Relaxed point defects in CdTe (P63mc)

Each is one defect in a periodic cell, named by the atoms that it adds and removes. Nearby atoms may have rearranged, and its site needn't be the most stable one. Unless it was free, the lattice is the bulk crystal's, which may come from another functional.

One Cd vacancy (Cd47Te48, charge -2), relaxed in r2SCAN+rVV10:
95
Lattice="0 0 15.0995 13.8136 7.9753 0 0 15.9505 0" pbc="T T T"
Te 0.007 2.665 2.485
Te 4.568 2.638 2.801
Te 2.261 6.629 2.798
Te 6.906 6.651 2.819
Te 11.52 6.7 2.796
Te 4.617 10.644 2.828
Te 9.262 10.608 2.794
Te 0.011 10.65 2.818
Te 6.926 14.623 2.818
Te 11.556 14.599 2.8
Te 2.307 14.678 2.797
Te 9.222 18.619 2.83
Cd 2.145 1.431 3.734
Cd 0.003 5.135 3.734
Cd 4.573 5.306 3.72
Cd 11.68 9.404 3.732
Cd 0.006 13.342 3.723
Cd 9.25 13.269 3.722
Cd 9.242 5.353 3.756
Cd 2.304 9.278 3.751
Cd 6.951 9.325 3.756
Cd 4.585 13.329 3.753
Cd 11.53 17.25 3.754
Cd 6.884 17.298 3.756
Te 2.267 1.334 6.572
Te 4.586 5.303 6.577
Te 9.212 5.321 6.602
Te 2.289 9.284 6.598
Te 6.913 9.301 6.601
Te 11.529 9.311 6.569
Te 13.804 13.25 6.571
Te 4.588 13.293 6.6
Te 9.21 13.277 6.577
Te 6.887 17.276 6.603
Te 11.503 17.264 6.601
Te 13.805 21.272 6.577
Cd 6.885 6.631 7.549
Cd 4.595 10.625 7.549
Cd 6.911 14.607 7.549
Cd 13.804 18.615 7.549
Cd 4.561 2.646 7.564
Cd 2.272 6.611 7.561
Cd 11.517 6.67 7.563
Cd 9.234 10.621 7.564
Cd 13.803 10.621 7.624
Cd 2.282 14.642 7.564
Cd 11.521 14.588 7.557
Cd 9.198 18.605 7.553
Te 0.011 2.666 10.417
Te 4.575 2.657 10.391
Te 2.28 6.623 10.39
Te 6.905 6.651 10.382
Te 11.528 6.694 10.393
Te 4.613 10.644 10.382
Te 9.257 10.626 10.393
Te 0.01 10.655 10.381
Te 6.932 14.621 10.381
Te 11.547 14.6 10.387
Te 2.297 14.664 10.394
Te 9.221 18.622 10.384
Cd 9.234 5.347 11.33
Cd 2.306 9.289 11.327
Cd 6.937 9.323 11.328
Cd 4.598 13.319 11.328
Cd 6.896 17.295 11.325
Cd 11.526 17.266 11.325
Cd 4.598 5.319 11.369
Cd 0.003 13.319 11.372
Cd 9.236 13.288 11.372
Cd 2.294 1.348 11.507
Cd 0.003 5.305 11.51
Cd 11.542 9.325 11.512
Te 4.563 5.288 14.182
Te 9.23 5.34 14.157
Te 2.298 9.267 14.155
Te 6.935 9.306 14.154
Te 4.574 13.308 14.156
Te 9.238 13.264 14.185
Te 11.514 17.24 14.154
Te 6.88 17.286 14.155
Te 13.807 21.302 14.184
Te 2.027 1.483 14.264
Te 11.79 9.463 14.269
Te 13.806 12.969 14.265
Cd 2.144 6.562 15.035
Cd 11.498 6.816 15.033
Cd 9.35 10.529 15.028
Cd 11.657 14.536 15.037
Cd 2.305 14.788 15.034
Cd 4.463 18.506 15.04
Cd 6.878 6.628 15.074
Cd 4.604 10.63 15.087
Cd 6.92 14.606 15.072
Cd 9.21 18.609 15.088
Cd 13.81 18.623 15.071
